Relaxed structures from a DFT study of these cases:
- dichlorobis(cyclopentadienyl)hafnium adsorbed on amorphous Al2O3 with 7.2 OH per nm²
- the reaction HfCp2Cl2 → Hf(C5H5)2Cl* + Cl* (HfCp2Cl2 = dichlorobis(cyclopentadienyl)hafnium) on amorphous Al2O3 with 7.2 OH per nm²
- the reaction O-H* + HfCp2Cl2 → O-Hf(C5H5)Cl2* + CpH (HfCp2Cl2 = dichlorobis(cyclopentadienyl)hafnium) on amorphous Al2O3 with 7.2 OH per nm²
- the reaction O-H* + HfCp2Cl2 → O-Hf(C5H5)2Cl* + HCl (HfCp2Cl2 = dichlorobis(cyclopentadienyl)hafnium) on amorphous Al2O3 with 7.2 OH per nm²

They can include metastable forms and reference structures, such as a clean host or a free molecule. Learned potentials proposed many of the starting structures, and made any amorphous part.

A slab (Al36C10Cl2H24HfO61), relaxed in r2SCAN+rVV10 with the first 52 atoms held:
134
Lattice="10.3634 0 0 -0.0736 10.699 0 0 0 32.5" pbc="T T F"
H 0.559 4.656 6
H 9.607 0.713 6.198
H 5.632 10.403 6.731
O 0.467 5.129 6.828
O 9.748 10.666 6.761
H 9.216 6.821 7.071
O 5.081 10.394 7.52
H 5.85 3.325 7.611
H 1.074 0.032 7.696
O 8.667 6.339 7.703
O 9.895 2.857 7.856
O 7.309 9.059 7.923
O 7.394 1.112 8.008
O 5.21 2.731 8.013
O 2.407 3.369 8.13
Al 9.449 4.684 8.081
Al 1.776 5.05 8.104
O 2.843 6.349 8.106
Al 8.641 10.293 8.097
O 1.708 0.529 8.281
Al 1.059 2.227 8.485
Al 5.694 1.061 8.626
O 7.882 4.029 8.639
O 9.609 8.793 8.656
Al 8.473 2.212 8.85
Al 5.698 9.097 8.78
Al 8.071 7.672 8.858
O 3.776 9.044 9.201
Al 3.864 3.176 9.336
O 0.419 4.942 9.326
O 9.387 0.712 9.424
Al 3.141 7.388 9.432
O 4.031 1.361 9.509
O 6.329 7.542 9.528
Al 2.936 10.63 9.5
O 5.972 10.427 9.972
Al 6.879 4.149 10.114
O 0.801 2.328 10.245
O 5.134 4.168 10.174
Al 10.305 8.272 10.16
O 1.593 7.613 10.329
O 9.011 7.104 10.36
O 7.605 2.534 10.503
O 2.728 4.054 10.619
Al 0.226 0.58 10.739
O 4.096 6.629 10.674
Al 0.954 4.024 10.782
O 1.936 10.629 10.955
O 7.274 5.504 11.122
Al 5.875 6.843 11.183
O 9.971 9.604 11.252
Al 4.009 4.947 11.604
Al 5.905 10.112 11.635
Al 8.89 5.938 11.71
O 10.064 4.559 11.967
Al 8.009 1.821 12.093
Al 1.972 7.255 12.076
O 9.739 1.332 12.209
O 6.385 8.442 12.19
O 4.398 10.524 12.463
O 6.895 0.54 12.587
O 2.47 5.642 12.571
O 5.233 5.973 12.62
O 0.258 7.432 12.673
Al 2.562 10.398 12.71
O 4.506 3.575 12.77
Al 10.09 9.135 12.895
O 2.732 8.517 13.037
O 7.597 3.116 13.179
O 2.29 1.447 13.295
O 8.618 5.946 13.523
O 0.872 10.232 13.541
Al 0.39 1.22 13.712
Al 3.469 2.602 13.816
Al 5.994 3.335 13.793
Al 9.703 4.397 13.835
Al 7.059 8.508 13.874
Al 5.319 0.245 14.009
O 8.811 8.651 13.98
O 0.309 2.932 14.349
Al 2.273 5.357 14.318
Al 5.13 6.14 14.322
O 5.034 1.906 14.494
Al 9.961 7.075 14.494
O 0.564 5.561 14.56
H 1.244 3.255 14.687
O 2.632 3.748 14.81
O 6.481 7.151 14.808
O 6.552 9.981 14.789
O 3.688 10.075 14.795
O 9.363 0.949 14.906
O 6.038 4.719 14.922
O 3.489 6.589 14.859
Al 2.828 8.351 14.89
Al 7.637 5.633 15.104
O 0.991 8.108 15.222
O 8.652 4.149 15.335
H 3.324 10.525 15.584
Al 7.997 10.687 15.624
H 0.723 8.83 15.815
Al 9.136 2.526 15.877
O 8.841 6.758 15.951
O 7.538 1.587 16.32
H 8.54 7.59 16.367
O 3.241 8.377 16.701
O 8.449 9.454 16.767
Cl 1.75 0.054 16.926
H 3.716 7.557 16.916
H 4.475 1.04 16.992
H 6.962 1.744 17.072
O 10.053 2.581 17.321
H 0.429 1.98 17.428
H 6.103 9.737 17.65
H 8.915 9.72 17.562
C 4.621 0.608 17.971
H 0.269 8.088 18.034
C 5.453 10.286 18.316
Hf 3.146 9.299 18.63
Cl 4.658 7.213 18.836
C 0.823 8.344 18.926
C 3.893 0.97 19.136
H 3.116 1.718 19.186
H 1.948 6.478 19.322
H 0.265 10.478 19.32
C 1.699 7.487 19.607
C 0.821 9.597 19.6
C 5.315 10.039 19.709
C 4.404 0.209 20.211
H 5.859 9.298 20.27
C 2.268 8.207 20.691
C 1.688 9.496 20.702
H 4.091 0.271 21.24
H 3 7.824 21.384
H 1.882 10.279 21.416

A slab (Al36C10Cl2H24HfO61), relaxed in r2SCAN+rVV10 with the first 52 atoms held:
134
Lattice="10.3634 0 0 -0.0736 10.699 0 0 0 32.5" pbc="T T F"
H 0.559 4.656 6
H 9.607 0.713 6.198
H 5.632 10.403 6.731
O 0.467 5.129 6.828
O 9.748 10.666 6.761
H 9.216 6.821 7.071
O 5.081 10.394 7.52
H 5.85 3.325 7.611
H 1.074 0.032 7.696
O 8.667 6.339 7.703
O 9.895 2.857 7.856
O 7.309 9.059 7.923
O 7.394 1.112 8.008
O 5.21 2.731 8.013
O 2.407 3.369 8.13
Al 9.449 4.684 8.081
Al 1.776 5.05 8.104
O 2.843 6.349 8.106
Al 8.641 10.293 8.097
O 1.708 0.529 8.281
Al 1.059 2.227 8.485
Al 5.694 1.061 8.626
O 7.882 4.029 8.639
O 9.609 8.793 8.656
Al 8.473 2.212 8.85
Al 5.698 9.097 8.78
Al 8.071 7.672 8.858
O 3.776 9.044 9.201
Al 3.864 3.176 9.336
O 0.419 4.942 9.326
O 9.387 0.712 9.424
Al 3.141 7.388 9.432
O 4.031 1.361 9.509
O 6.329 7.542 9.528
Al 2.936 10.63 9.5
O 5.972 10.427 9.972
Al 6.879 4.149 10.114
O 0.801 2.328 10.245
O 5.134 4.168 10.174
Al 10.305 8.272 10.16
O 1.593 7.613 10.329
O 9.011 7.104 10.36
O 7.605 2.534 10.503
O 2.728 4.054 10.619
Al 0.226 0.58 10.739
O 4.096 6.629 10.674
Al 0.954 4.024 10.782
O 1.936 10.629 10.955
O 7.274 5.504 11.122
Al 5.875 6.843 11.183
O 9.971 9.604 11.252
Al 4.009 4.947 11.604
Al 5.905 10.111 11.634
Al 8.89 5.938 11.709
O 10.065 4.558 11.968
Al 8.009 1.822 12.094
Al 1.972 7.254 12.076
O 9.739 1.334 12.209
O 6.385 8.442 12.19
O 4.398 10.526 12.458
O 6.894 0.542 12.586
O 2.471 5.643 12.573
O 5.233 5.974 12.621
O 0.256 7.43 12.671
Al 2.563 10.398 12.709
O 4.505 3.576 12.771
Al 10.09 9.134 12.895
O 2.73 8.517 13.036
O 7.597 3.117 13.18
O 2.29 1.448 13.296
O 8.617 5.944 13.523
O 0.872 10.233 13.54
Al 0.39 1.22 13.713
Al 3.469 2.603 13.818
Al 5.993 3.336 13.793
Al 9.702 4.394 13.836
Al 7.058 8.507 13.874
Al 5.322 0.246 14.003
O 8.811 8.651 13.98
Al 2.274 5.358 14.32
Al 5.128 6.143 14.323
O 0.309 2.93 14.356
O 5.035 1.906 14.493
Al 9.96 7.073 14.491
O 0.564 5.56 14.56
H 1.244 3.255 14.69
O 2.634 3.75 14.812
O 6.48 7.152 14.81
O 6.552 9.981 14.787
O 3.696 10.071 14.788
O 9.358 0.95 14.902
O 6.037 4.72 14.923
O 3.488 6.594 14.864
Al 2.825 8.354 14.89
Al 7.636 5.633 15.103
O 0.986 8.111 15.217
O 8.651 4.148 15.337
H 3.328 10.529 15.572
Al 7.996 10.684 15.623
H 0.714 8.833 15.808
Al 9.131 2.523 15.88
O 8.842 6.76 15.948
O 7.534 1.584 16.321
H 8.545 7.596 16.359
O 3.215 8.395 16.707
O 8.452 9.449 16.762
Cl 1.768 0.108 16.875
H 3.674 7.571 16.94
H 4.491 1.058 16.969
H 6.96 1.737 17.074
O 10.034 2.561 17.333
H 0.448 2.006 17.415
H 6.08 9.729 17.642
H 8.874 9.711 17.582
C 4.627 0.63 17.951
H 0.238 8.103 18.041
C 5.439 10.294 18.304
Hf 3.11 9.357 18.622
Cl 4.562 7.238 18.888
C 0.775 8.417 18.924
C 3.903 1.014 19.111
H 3.14 1.776 19.154
H 0.201 10.57 19.178
H 1.894 6.584 19.464
C 0.754 9.709 19.521
C 1.639 7.609 19.678
C 5.293 10.059 19.698
C 4.397 0.249 20.193
H 5.823 9.312 20.265
C 1.603 9.684 20.64
C 2.187 8.398 20.723
H 4.081 0.321 21.221
H 1.782 10.514 21.304
H 2.906 8.063 21.454

A slab (Al36C10Cl2H24HfO61), relaxed in r2SCAN+rVV10 with the first 52 atoms held:
134
Lattice="10.3634 0 0 -0.0736 10.699 0 0 0 32.5" pbc="T T F"
H 0.559 4.656 6
H 9.607 0.713 6.198
H 5.632 10.403 6.731
O 0.467 5.129 6.828
O 9.748 10.666 6.761
H 9.216 6.821 7.071
O 5.081 10.394 7.52
H 5.85 3.325 7.611
H 1.074 0.032 7.696
O 8.667 6.339 7.703
O 9.895 2.857 7.856
O 7.309 9.059 7.923
O 7.394 1.112 8.008
O 5.21 2.731 8.013
O 2.407 3.369 8.13
Al 9.449 4.684 8.081
Al 1.776 5.05 8.104
O 2.843 6.349 8.106
Al 8.641 10.293 8.097
O 1.708 0.529 8.281
Al 1.059 2.227 8.485
Al 5.694 1.061 8.626
O 7.882 4.029 8.639
O 9.609 8.793 8.656
Al 8.473 2.212 8.85
Al 5.698 9.097 8.78
Al 8.071 7.672 8.858
O 3.776 9.044 9.201
Al 3.864 3.176 9.336
O 0.419 4.942 9.326
O 9.387 0.712 9.424
Al 3.141 7.388 9.432
O 4.031 1.361 9.509
O 6.329 7.542 9.528
Al 2.936 10.63 9.5
O 5.972 10.427 9.972
Al 6.879 4.149 10.114
O 0.801 2.328 10.245
O 5.134 4.168 10.174
Al 10.305 8.272 10.16
O 1.593 7.613 10.329
O 9.011 7.104 10.36
O 7.605 2.534 10.503
O 2.728 4.054 10.619
Al 0.226 0.58 10.739
O 4.096 6.629 10.674
Al 0.954 4.024 10.782
O 1.936 10.629 10.955
O 7.274 5.504 11.122
Al 5.875 6.843 11.183
O 9.971 9.604 11.252
Al 4.009 4.947 11.604
Al 5.897 10.122 11.643
Al 8.892 5.933 11.703
O 10.058 4.552 11.955
Al 8.019 1.818 12.089
Al 1.983 7.262 12.08
O 9.749 1.332 12.209
O 6.378 8.443 12.189
O 4.395 10.526 12.503
O 6.909 0.541 12.573
O 2.481 5.651 12.577
O 5.235 5.974 12.621
O 0.262 7.422 12.661
Al 2.554 10.405 12.682
O 4.516 3.569 12.77
Al 10.099 9.126 12.898
O 2.725 8.54 13.048
O 7.627 3.124 13.177
O 2.318 1.427 13.327
O 8.614 5.927 13.516
O 0.878 10.234 13.535
Al 0.4 1.217 13.712
Al 3.498 2.591 13.84
Al 6.011 3.328 13.782
Al 9.687 4.365 13.817
Al 7.068 8.498 13.867
O 8.82 8.628 13.972
Al 5.332 0.215 14.056
O 0.323 2.927 14.321
Al 2.275 5.359 14.327
Al 5.129 6.143 14.324
O 5.073 1.898 14.49
O 0.557 5.528 14.538
Al 9.957 7.041 14.463
H 1.255 3.255 14.658
O 2.646 3.75 14.806
O 6.489 7.145 14.812
O 6.614 9.976 14.782
O 9.398 0.937 14.921
O 6.043 4.715 14.919
O 3.492 6.602 14.869
Al 2.846 8.363 14.902
O 3.857 9.938 14.919
Al 7.643 5.619 15.101
O 0.975 8.084 15.175
O 8.658 4.126 15.345
Al 8.049 10.646 15.637
Al 9.151 2.503 15.893
O 8.857 6.731 15.939
H 3.932 10.205 15.872
H 0.687 8.572 15.958
O 7.609 1.525 16.383
H 8.592 7.569 16.368
O 8.598 9.409 16.74
O 2.941 8.412 16.764
H 6.871 1.693 16.974
H 2.476 7.568 16.986
H 6.263 8.365 17.239
O 10.174 2.448 17.268
H 0.291 3.222 17.561
Cl 4.631 0.084 17.65
H 4.959 6.058 17.688
H 8.714 9.643 17.663
C 5.919 7.999 18.195
H 1.57 0.32 18.405
C 5.244 6.791 18.428
Cl 2.125 6.375 18.517
Hf 3.572 8.629 18.806
H 0.456 8.618 19.044
C 1.794 10.384 19.229
C 5.997 8.702 19.429
C 1.238 9.142 19.572
H 6.435 9.677 19.576
C 4.9 6.736 19.806
H 3.547 0.831 20.139
C 2.843 10.657 20.148
H 4.349 5.942 20.284
C 5.396 7.901 20.423
C 1.948 8.627 20.691
C 2.914 9.589 21.062
H 1.766 7.678 21.168
H 5.32 8.14 21.47
H 3.593 9.519 21.896

A slab (Al36C10Cl2H24HfO61), relaxed in r2SCAN+rVV10 with the first 52 atoms held:
134
Lattice="10.3634 0 0 -0.0736 10.699 0 0 0 32.5" pbc="T T F"
H 0.559 4.656 6
H 9.607 0.713 6.198
H 5.632 10.403 6.731
O 0.467 5.129 6.828
O 9.748 10.666 6.761
H 9.216 6.821 7.071
O 5.081 10.394 7.52
H 5.85 3.325 7.611
H 1.074 0.032 7.696
O 8.667 6.339 7.703
O 9.895 2.857 7.856
O 7.309 9.059 7.923
O 7.394 1.112 8.008
O 5.21 2.731 8.013
O 2.407 3.369 8.13
Al 9.449 4.684 8.081
Al 1.776 5.05 8.104
O 2.843 6.349 8.106
Al 8.641 10.293 8.097
O 1.708 0.529 8.281
Al 1.059 2.227 8.485
Al 5.694 1.061 8.626
O 7.882 4.029 8.639
O 9.609 8.793 8.656
Al 8.473 2.212 8.85
Al 5.698 9.097 8.78
Al 8.071 7.672 8.858
O 3.776 9.044 9.201
Al 3.864 3.176 9.336
O 0.419 4.942 9.326
O 9.387 0.712 9.424
Al 3.141 7.388 9.432
O 4.031 1.361 9.509
O 6.329 7.542 9.528
Al 2.936 10.63 9.5
O 5.972 10.427 9.972
Al 6.879 4.149 10.114
O 0.801 2.328 10.245
O 5.134 4.168 10.174
Al 10.305 8.272 10.16
O 1.593 7.613 10.329
O 9.011 7.104 10.36
O 7.605 2.534 10.503
O 2.728 4.054 10.619
Al 0.226 0.58 10.739
O 4.096 6.629 10.674
Al 0.954 4.024 10.782
O 1.936 10.629 10.955
O 7.274 5.504 11.122
Al 5.875 6.843 11.183
O 9.971 9.604 11.252
Al 4.009 4.947 11.604
Al 8.892 5.935 11.698
Al 5.894 10.13 11.65
O 10.05 4.548 11.947
Al 8.027 1.815 12.081
Al 1.986 7.267 12.086
O 9.752 1.325 12.214
O 6.372 8.446 12.19
O 4.394 10.525 12.528
O 6.918 0.55 12.562
O 2.473 5.648 12.567
O 5.232 5.968 12.62
O 0.26 7.419 12.663
Al 2.551 10.386 12.687
O 4.525 3.558 12.753
Al 10.088 9.121 12.898
O 2.733 8.528 13.074
O 7.652 3.124 13.178
O 2.316 1.413 13.329
O 8.607 5.926 13.508
O 0.878 10.218 13.529
Al 0.407 1.199 13.712
Al 3.501 2.582 13.814
Al 6.021 3.324 13.766
Al 9.656 4.35 13.799
Al 7.057 8.501 13.87
O 8.81 8.626 13.974
Al 5.315 0.212 14.092
O 0.301 2.915 14.307
Al 2.261 5.347 14.31
Al 5.121 6.133 14.325
O 5.075 1.91 14.493
O 0.54 5.499 14.533
Al 9.955 7.029 14.46
H 1.231 3.248 14.631
O 2.635 3.732 14.78
O 6.483 7.138 14.804
O 6.621 9.988 14.775
O 6.042 4.704 14.909
O 3.486 6.557 14.88
O 9.441 0.913 14.959
Al 2.836 8.323 14.953
O 3.877 9.958 14.957
Al 7.634 5.626 15.089
O 0.967 8.041 15.173
O 8.641 4.129 15.34
Al 8.065 10.622 15.646
Al 9.133 2.501 15.869
O 8.85 6.727 15.941
H 3.933 10.054 15.927
H 0.809 8.344 16.077
H 8.576 7.583 16.339
O 7.631 1.517 16.372
O 2.965 8.534 16.725
H 4.814 3.298 16.843
O 8.544 9.369 16.757
H 6.902 1.63 16.996
H 2.173 3.11 17.222
O 10.156 2.648 17.26
H 3.039 7.746 17.264
H 10.306 3.56 17.516
C 4.291 3.573 17.745
H 8.528 9.552 17.697
Cl 5.125 0.527 17.849
C 2.894 3.466 17.942
H 2.294 10.07 18.204
H 0.83 1.499 18.827
C 4.87 4.053 18.936
H 5.924 4.189 19.127
C 2.249 10.581 19.157
C 2.608 3.928 19.253
C 1.528 0.999 19.488
Hf 3.866 1.811 19.508
H 1.628 3.986 19.701
C 3.827 4.276 19.873
H 3.792 9.475 20.327
C 3.046 10.254 20.286
C 1.837 1.364 20.831
H 3.954 4.629 20.885
Cl 5.594 1.859 21.172
C 2.8 0.454 21.324
H 1.389 2.171 21.391
H 3.254 0.482 22.301

A slab (Al36C10Cl2H24HfO61), relaxed in r2SCAN+rVV10 with the first 52 atoms held:
134
Lattice="10.3634 0 0 -0.0736 10.699 0 0 0 32.5" pbc="T T F"
H 0.559 4.656 6
H 9.607 0.713 6.198
H 5.632 10.403 6.731
O 0.467 5.129 6.828
O 9.748 10.666 6.761
H 9.216 6.821 7.071
O 5.081 10.394 7.52
H 5.85 3.325 7.611
H 1.074 0.032 7.696
O 8.667 6.339 7.703
O 9.895 2.857 7.856
O 7.309 9.059 7.923
O 7.394 1.112 8.008
O 5.21 2.731 8.013
O 2.407 3.369 8.13
Al 9.449 4.684 8.081
Al 1.776 5.05 8.104
O 2.843 6.349 8.106
Al 8.641 10.293 8.097
O 1.708 0.529 8.281
Al 1.059 2.227 8.485
Al 5.694 1.061 8.626
O 7.882 4.029 8.639
O 9.609 8.793 8.656
Al 8.473 2.212 8.85
Al 5.698 9.097 8.78
Al 8.071 7.672 8.858
O 3.776 9.044 9.201
Al 3.864 3.176 9.336
O 0.419 4.942 9.326
O 9.387 0.712 9.424
Al 3.141 7.388 9.432
O 4.031 1.361 9.509
O 6.329 7.542 9.528
Al 2.936 10.63 9.5
O 5.972 10.427 9.972
Al 6.879 4.149 10.114
O 0.801 2.328 10.245
O 5.134 4.168 10.174
Al 10.305 8.272 10.16
O 1.593 7.613 10.329
O 9.011 7.104 10.36
O 7.605 2.534 10.503
O 2.728 4.054 10.619
Al 0.226 0.58 10.739
O 4.096 6.629 10.674
Al 0.954 4.024 10.782
O 1.936 10.629 10.955
O 7.274 5.504 11.122
Al 5.875 6.843 11.183
O 9.971 9.604 11.252
Al 4.009 4.947 11.604
Al 5.893 10.13 11.65
Al 8.892 5.935 11.698
O 10.05 4.548 11.947
Al 8.027 1.815 12.081
Al 1.986 7.268 12.086
O 9.752 1.324 12.214
O 6.371 8.446 12.19
O 4.394 10.526 12.528
O 6.915 0.551 12.563
O 2.473 5.648 12.567
O 5.232 5.968 12.62
O 0.261 7.42 12.664
Al 2.551 10.386 12.687
O 4.525 3.558 12.753
Al 10.088 9.121 12.898
O 2.734 8.528 13.074
O 7.653 3.124 13.179
O 2.316 1.413 13.329
O 8.607 5.927 13.508
O 0.879 10.217 13.529
Al 0.407 1.199 13.712
Al 3.501 2.582 13.813
Al 6.022 3.324 13.767
Al 9.656 4.35 13.799
Al 7.057 8.5 13.87
O 8.81 8.626 13.973
Al 5.317 0.214 14.09
O 0.3 2.915 14.307
Al 2.261 5.348 14.31
Al 5.122 6.133 14.324
O 5.075 1.911 14.493
O 0.54 5.499 14.532
Al 9.956 7.029 14.46
H 1.23 3.248 14.631
O 2.634 3.732 14.779
O 6.483 7.138 14.804
O 6.622 9.988 14.776
O 6.043 4.704 14.909
O 3.487 6.556 14.88
O 9.441 0.912 14.959
Al 2.837 8.322 14.952
O 3.879 9.958 14.957
Al 7.635 5.626 15.09
O 0.97 8.04 15.174
O 8.641 4.13 15.341
Al 8.065 10.622 15.647
Al 9.133 2.501 15.868
O 8.851 6.728 15.941
H 3.934 10.053 15.927
H 0.826 8.318 16.088
H 8.578 7.583 16.341
O 7.632 1.518 16.372
O 2.964 8.528 16.726
O 8.539 9.369 16.758
H 4.82 3.311 16.854
H 6.905 1.631 16.999
H 2.177 3.095 17.207
O 10.158 2.645 17.258
H 3.082 7.741 17.258
H 10.32 3.557 17.508
C 4.284 3.584 17.75
H 8.57 9.564 17.696
Cl 5.124 0.538 17.858
C 2.886 3.46 17.934
H 2.323 10.044 18.229
H 0.833 1.469 18.805
C 4.846 4.076 18.944
H 5.895 4.225 19.145
C 2.581 3.925 19.239
C 2.264 10.569 19.174
C 1.528 0.983 19.479
Hf 3.857 1.821 19.512
H 1.596 3.974 19.676
C 3.791 4.288 19.87
C 3.053 10.269 20.315
H 3.808 9.5 20.377
C 1.818 1.372 20.819
H 3.903 4.645 20.883
Cl 5.584 1.887 21.176
C 2.786 0.481 21.336
H 1.354 2.181 21.361
H 3.23 0.529 22.317

A slab (Al36C10Cl2H24HfO61), relaxed in r2SCAN+rVV10 with the first 52 atoms held:
134
Lattice="10.3634 0 0 -0.0736 10.699 0 0 0 32.5" pbc="T T F"
H 0.559 4.656 6
H 9.607 0.713 6.198
H 5.632 10.403 6.731
O 0.467 5.129 6.828
O 9.748 10.666 6.761
H 9.216 6.821 7.071
O 5.081 10.394 7.52
H 5.85 3.325 7.611
H 1.074 0.032 7.696
O 8.667 6.339 7.703
O 9.895 2.857 7.856
O 7.309 9.059 7.923
O 7.394 1.112 8.008
O 5.21 2.731 8.013
O 2.407 3.369 8.13
Al 9.449 4.684 8.081
Al 1.776 5.05 8.104
O 2.843 6.349 8.106
Al 8.641 10.293 8.097
O 1.708 0.529 8.281
Al 1.059 2.227 8.485
Al 5.694 1.061 8.626
O 7.882 4.029 8.639
O 9.609 8.793 8.656
Al 8.473 2.212 8.85
Al 5.698 9.097 8.78
Al 8.071 7.672 8.858
O 3.776 9.044 9.201
Al 3.864 3.176 9.336
O 0.419 4.942 9.326
O 9.387 0.712 9.424
Al 3.141 7.388 9.432
O 4.031 1.361 9.509
O 6.329 7.542 9.528
Al 2.936 10.63 9.5
O 5.972 10.427 9.972
Al 6.879 4.149 10.114
O 0.801 2.328 10.245
O 5.134 4.168 10.174
Al 10.305 8.272 10.16
O 1.593 7.613 10.329
O 9.011 7.104 10.36
O 7.605 2.534 10.503
O 2.728 4.054 10.619
Al 0.226 0.58 10.739
O 4.096 6.629 10.674
Al 0.954 4.024 10.782
O 1.936 10.629 10.955
O 7.274 5.504 11.122
Al 5.875 6.843 11.183
O 9.971 9.604 11.252
Al 4.009 4.947 11.604
Al 5.905 10.111 11.633
Al 8.891 5.938 11.71
O 10.067 4.556 11.973
Al 8.007 1.82 12.095
Al 1.97 7.256 12.075
O 9.741 1.339 12.209
O 6.384 8.441 12.189
O 4.397 10.529 12.453
O 6.895 0.538 12.585
O 2.47 5.645 12.573
O 5.232 5.974 12.622
O 0.253 7.428 12.67
Al 2.562 10.399 12.71
O 4.497 3.578 12.773
Al 10.089 9.133 12.895
O 2.726 8.518 13.036
O 7.587 3.116 13.174
O 2.285 1.45 13.295
O 8.618 5.944 13.523
O 0.869 10.234 13.542
Al 0.385 1.219 13.718
Al 3.465 2.601 13.821
Al 5.987 3.337 13.791
Al 9.705 4.392 13.838
Al 7.058 8.509 13.873
Al 5.32 0.243 14.002
O 8.81 8.65 13.982
Al 2.275 5.363 14.319
Al 5.126 6.146 14.324
O 0.308 2.926 14.383
O 5.031 1.905 14.491
Al 9.957 7.073 14.492
O 0.564 5.559 14.565
H 1.253 3.255 14.695
O 2.629 3.752 14.816
O 6.482 7.151 14.806
O 6.551 9.979 14.787
O 3.702 10.067 14.781
O 9.337 0.953 14.887
O 6.031 4.721 14.923
O 3.485 6.599 14.866
Al 2.823 8.362 14.893
Al 7.634 5.63 15.099
O 0.98 8.115 15.215
O 8.645 4.143 15.327
H 3.317 10.533 15.559
Al 7.995 10.678 15.625
H 0.702 8.836 15.803
Al 9.114 2.515 15.88
O 8.839 6.753 15.95
O 7.536 1.573 16.341
H 8.543 7.587 16.366
O 3.193 8.413 16.711
Cl 1.835 0.197 16.821
O 8.463 9.443 16.76
H 4.553 1.063 16.951
H 3.614 7.577 16.97
H 6.975 1.717 17.106
O 9.937 2.493 17.384
H 0.523 2.586 17.438
H 6.06 9.669 17.615
H 8.823 9.718 17.605
C 4.678 0.632 17.934
H 0.166 8.259 18.02
C 5.446 10.257 18.282
Hf 3.074 9.427 18.605
C 0.698 8.592 18.899
H 0.28 0.077 19.036
Cl 4.412 7.238 18.958
C 3.976 1.043 19.097
H 3.244 1.835 19.144
C 0.714 9.911 19.436
H 1.731 6.742 19.546
C 1.513 7.785 19.707
C 5.296 10.028 19.676
C 4.438 0.255 20.176
H 5.793 9.257 20.24
C 1.543 9.904 20.571
C 2.074 8.6 20.724
H 1.822 0.056 21.199
H 4.124 0.335 21.203
H 2.764 8.27 21.485

A slab (Al36C10Cl2H24HfO61), relaxed in r2SCAN+rVV10 with the first 52 atoms held:
134
Lattice="10.3634 0 0 -0.0736 10.699 0 0 0 32.5" pbc="T T F"
H 0.559 4.656 6
H 9.607 0.713 6.199
H 5.632 10.403 6.731
O 0.467 5.129 6.829
O 9.748 10.666 6.761
H 9.216 6.821 7.071
O 5.081 10.394 7.52
H 5.85 3.325 7.611
H 1.074 0.032 7.696
O 8.667 6.339 7.703
O 9.895 2.857 7.856
O 7.309 9.059 7.923
O 7.394 1.112 8.008
O 5.21 2.731 8.013
O 2.407 3.369 8.13
Al 9.449 4.684 8.081
Al 1.776 5.05 8.104
O 2.843 6.349 8.106
Al 8.641 10.293 8.097
O 1.708 0.529 8.281
Al 1.059 2.227 8.485
Al 5.694 1.061 8.626
O 7.882 4.029 8.639
O 9.609 8.793 8.656
Al 8.473 2.212 8.85
Al 5.698 9.097 8.78
Al 8.071 7.672 8.858
O 3.776 9.044 9.201
Al 3.864 3.176 9.336
O 0.419 4.942 9.326
O 9.387 0.712 9.424
Al 3.141 7.388 9.432
O 4.031 1.361 9.509
O 6.329 7.542 9.528
Al 2.936 10.63 9.5
O 5.972 10.427 9.972
Al 6.879 4.149 10.114
O 0.801 2.328 10.245
O 5.134 4.168 10.174
Al 10.305 8.272 10.16
O 1.593 7.613 10.329
O 9.011 7.104 10.36
O 7.605 2.534 10.503
O 2.728 4.054 10.619
Al 0.226 0.58 10.739
O 4.096 6.629 10.674
Al 0.954 4.024 10.781
O 1.936 10.629 10.955
O 7.274 5.504 11.122
Al 5.875 6.843 11.183
O 9.971 9.604 11.252
Al 4.009 4.947 11.604
Al 5.887 10.111 11.634
Al 8.888 5.921 11.696
O 10.055 4.546 11.938
Al 8.012 1.815 12.09
Al 2.007 7.25 12.091
O 9.727 1.286 12.218
O 6.381 8.453 12.202
O 4.391 10.547 12.486
O 6.872 0.551 12.585
O 2.508 5.65 12.641
O 5.263 5.962 12.603
O 0.298 7.456 12.671
Al 2.554 10.405 12.678
O 4.516 3.588 12.784
Al 10.106 9.151 12.895
O 2.762 8.55 13.032
O 7.616 3.114 13.175
O 2.304 1.433 13.297
O 8.621 5.942 13.495
O 0.905 10.219 13.561
Al 0.376 1.211 13.739
Al 3.511 2.557 13.772
Al 6.022 3.35 13.8
Al 9.706 4.337 13.813
Al 7.099 8.525 13.879
Al 5.393 0.255 13.997
O 8.847 8.625 13.968
O 0.207 2.875 14.349
Al 5.189 6.165 14.297
Al 9.977 7.045 14.42
O 5.065 1.912 14.484
Al 2.27 5.436 14.45
O 0.541 5.514 14.488
O 2.606 3.707 14.784
O 3.582 6.64 14.825
O 6.532 7.162 14.811
O 6.615 9.999 14.793
H 1.658 3.342 14.852
O 6.058 4.735 14.922
Al 2.901 8.368 14.868
O 3.842 9.997 14.894
O 9.453 0.816 15.006
Al 7.683 5.638 15.095
O 1.1 7.961 15.232
O 8.659 4.164 15.345
Al 8.007 10.686 15.718
Al 9.278 2.533 15.795
H 3.865 10.343 15.804
O 8.898 6.775 15.93
H 1.119 7.516 16.103
O 7.64 1.636 16.314
H 8.583 7.619 16.311
O 3.195 8.332 16.765
H 6.957 1.913 16.927
O 8.289 9.428 16.889
H 0.791 10.248 16.853
H 2.978 7.365 16.971
O 10.238 2.561 17.235
Cl 2.016 5.681 17.24
H 0.302 3.401 17.428
H 8.968 9.586 17.551
Cl 4.512 0.581 17.689
C 1.007 10.091 17.901
H 4.851 6.594 18.113
H 0.535 7.917 18.22
H 6.424 8.779 18.215
H 1.759 1.395 18.535
C 0.86 8.87 18.616
Hf 3.309 9.315 18.564
C 1.567 0.367 18.794
C 4.848 7.351 18.883
C 5.665 8.497 18.935
C 1.269 9.098 19.948
C 3.943 7.393 19.969
C 5.29 9.242 20.084
C 1.685 10.452 20.055
H 3.181 6.657 20.176
H 5.721 10.183 20.391
H 1.267 8.365 20.739
C 4.236 8.56 20.728
H 2.122 0.239 20.948
H 3.735 8.873 21.631
